Relaxed structures from a DFT study of a free-standing 0.46 nm diameter [100] nanowire of Al3Sc (Pm-3m); 4 atoms per repeat

They can include metastable forms, forms that only their symmetry keeps from distorting, and reference structures, such as a clean host or a free molecule. Many lattices were held, and may come from another functional.

A wire (3 Al and 1 Sc atoms), relaxed in PBEsol:
4
Lattice="4.0866 0 0 0 13.9 0 0 -6.95 12.0378" pbc="T F F"
Sc 0 2.499 5.041
Al 2.043 4.445 5.111
Al 0 4.389 6.934
Al 2.043 2.567 6.99

A wire (3 Al and 1 Sc atoms), relaxed in r2SCAN:
4
Lattice="4.0866 0 0 0 13.9 0 0 -6.95 12.0378" pbc="T F F"
Sc 0 2.485 5.027
Al 2.043 4.456 5.129
Al 0 4.372 6.918
Al 2.043 2.587 7.002

A wire (3 Al and 1 Sc atoms, net moment 1 μB), relaxed in r2SCAN:
4
Lattice="4.0866 0 0 0 13.9 0 0 -6.95 12.0378" pbc="T F F"
Sc 0 2.492 5.035
Al 2.043 4.448 5.116
Al 0 4.386 6.932
Al 2.043 2.574 6.992
